Relaxed structures from a DFT study of these cases:
- bulk wurtzite AlN; stress-free
- bulk cubic perovskite LaNiO3; stress-free
- a shorted capacitor of wurtzite AlN (0001) between NiO2-ended LaNiO3(001) electrodes; 8 cation planes thick, cubic perovskite LaNiO3 strained to fit the film, single domain

They can include metastable forms, forms that only their symmetry keeps from distorting, and reference structures, such as a clean host or a free molecule. Many lattices were held, and may come from another functional. Learned potentials proposed many of the starting structures, and made any amorphous part.

An electrode's bulk crystal (LaNiO3), relaxed in r2SCAN+rVV10 with the lattice free:
{"group": "Pm-3m", "cell": {"a": 3.795}, "sites": [["La", "1a", 0, 0, 0], ["Ni", "1b", 0.5, 0.5, 0.5], ["O", "3c", 0, 0.5, 0.5]]}

A periodic stack of film and electrode (40 Al, 9 La, 40 N, 12 Ni and 33 O atoms), relaxed in r2SCAN+rVV10 with its third lattice vector free:
134
Lattice="0 5.3705 0 -7.7517 2.6853 0 -0.7794 -1.2166 34.5093" pbc="T T T"
Al -7.743 8.004 0.022
N -3.111 5.328 1.721
N -7.752 2.625 1.881
N -1.556 2.648 1.856
N -4.665 2.651 1.85
N -6.229 5.311 1.864
Al -1.59 0.836 2.4
Al -3.113 3.57 2.397
Al -4.639 6.209 2.387
Al -6.208 3.529 2.465
Al -7.763 6.21 2.472
N -1.57 0.847 4.306
N -6.213 3.534 4.344
N -3.112 3.544 4.304
N -7.763 6.217 4.348
N -4.657 6.217 4.3
Al -7.772 2.644 4.915
Al -4.655 2.636 4.902
Al -1.571 2.637 4.905
Al -6.203 5.328 4.917
Al -3.115 5.326 4.909
N -7.768 2.644 6.808
N -4.661 2.638 6.802
N -1.567 2.639 6.802
N -6.21 5.328 6.81
N -3.114 5.326 6.804
Al -1.565 0.852 7.397
Al -6.213 3.534 7.392
Al -3.114 3.536 7.395
Al -7.767 6.221 7.39
Al -4.662 6.222 7.4
N -1.564 0.851 9.289
N -6.215 3.534 9.289
N -3.114 3.537 9.289
N -7.766 6.221 9.285
N -4.663 6.221 9.294
Al -7.767 2.638 9.878
Al -4.664 2.643 9.879
Al -1.563 2.641 9.877
Al -6.218 5.325 9.874
Al -3.111 5.326 9.88
N -7.77 2.636 11.773
N -4.663 2.645 11.772
N -1.561 2.641 11.77
N -6.219 5.326 11.768
N -3.108 5.328 11.774
Al -4.664 6.219 12.347
Al -1.56 0.858 12.369
Al -6.222 3.534 12.352
Al -3.107 3.538 12.36
Al -7.767 6.218 12.37
N -6.231 3.529 14.242
N -4.662 6.221 14.233
N -1.557 0.869 14.269
N -3.106 3.544 14.256
N -7.764 6.213 14.272
Al -4.67 2.645 14.807
Al -6.198 5.315 14.833
Al -3.11 5.34 14.832
Al -7.775 2.63 14.855
Al -1.567 2.656 14.891
N -4.688 2.664 16.674
N -6.155 5.291 16.727
N -3.104 5.379 16.713
N -7.795 2.604 16.767
N -1.579 2.689 16.822
Al -4.617 0.929 17.312
Al -6.235 3.481 17.324
Al -3.22 3.639 17.343
Al -1.583 0.876 17.358
Al -7.689 6.153 17.375
O -4.42 1.157 19.117
O -6.515 3.387 19.121
O -3.897 3.889 19.074
O -7.05 6.052 19.123
O -1.593 0.933 19.167
Ni -5.469 4.951 19.312
Ni -8.069 2.235 19.419
Ni -2.889 2.319 19.401
O -1.607 3.622 19.828
La -5.473 2.263 21.331
O -5.471 4.884 21.323
La -2.895 4.948 21.336
La -8.077 4.975 21.327
O -2.985 2.107 21.382
O -7.975 2.471 21.374
O -1.626 3.635 23.074
O -6.768 6.294 23.084
Ni -2.901 2.246 23.247
Ni -8.046 2.277 23.246
O -4.211 3.576 23.221
Ni -5.482 4.945 23.237
O -4.179 0.9 23.309
O -1.576 0.939 23.341
O -6.75 3.591 23.44
O -8.073 2.059 25.212
La -5.471 2.259 25.17
O -2.884 2.316 25.208
La -8.065 4.933 25.159
La -2.898 4.946 25.171
O -5.47 5.1 25.203
O -6.817 3.64 26.934
O -1.602 0.929 27.004
O -4.23 3.536 27.015
Ni -8.068 2.274 27.129
Ni -2.885 2.271 27.142
Ni -5.47 4.899 27.117
O -4.126 0.837 27.234
O -1.631 3.649 27.204
O -6.759 6.284 27.257
La -8.032 4.955 28.909
La -5.501 2.132 29.026
O -2.839 2.337 29.043
O -8.115 2.437 29.014
O -5.439 4.691 28.975
La -2.945 4.957 28.972
O -6.905 5.93 30.819
O -4.334 0.977 30.894
N -5.877 3.181 31.405
Ni -5.404 4.931 31.384
N -1.328 0.284 31.51
N -1.493 1.38 31.497
Ni -4.284 2.485 31.914
Ni -6.892 1.898 32.033
O -3.865 4.235 32.263
N -3.861 2.213 33.862
N -7.02 2.315 33.91
O -2.243 -0.343 34.127
O -0.787 2.327 34.078
Al -3.884 4.121 34.125
O -5.542 5.028 34.131
Al -5.442 1.438 34.476
Al -2.335 1.419 34.496
Al -7.012 4.083 34.502
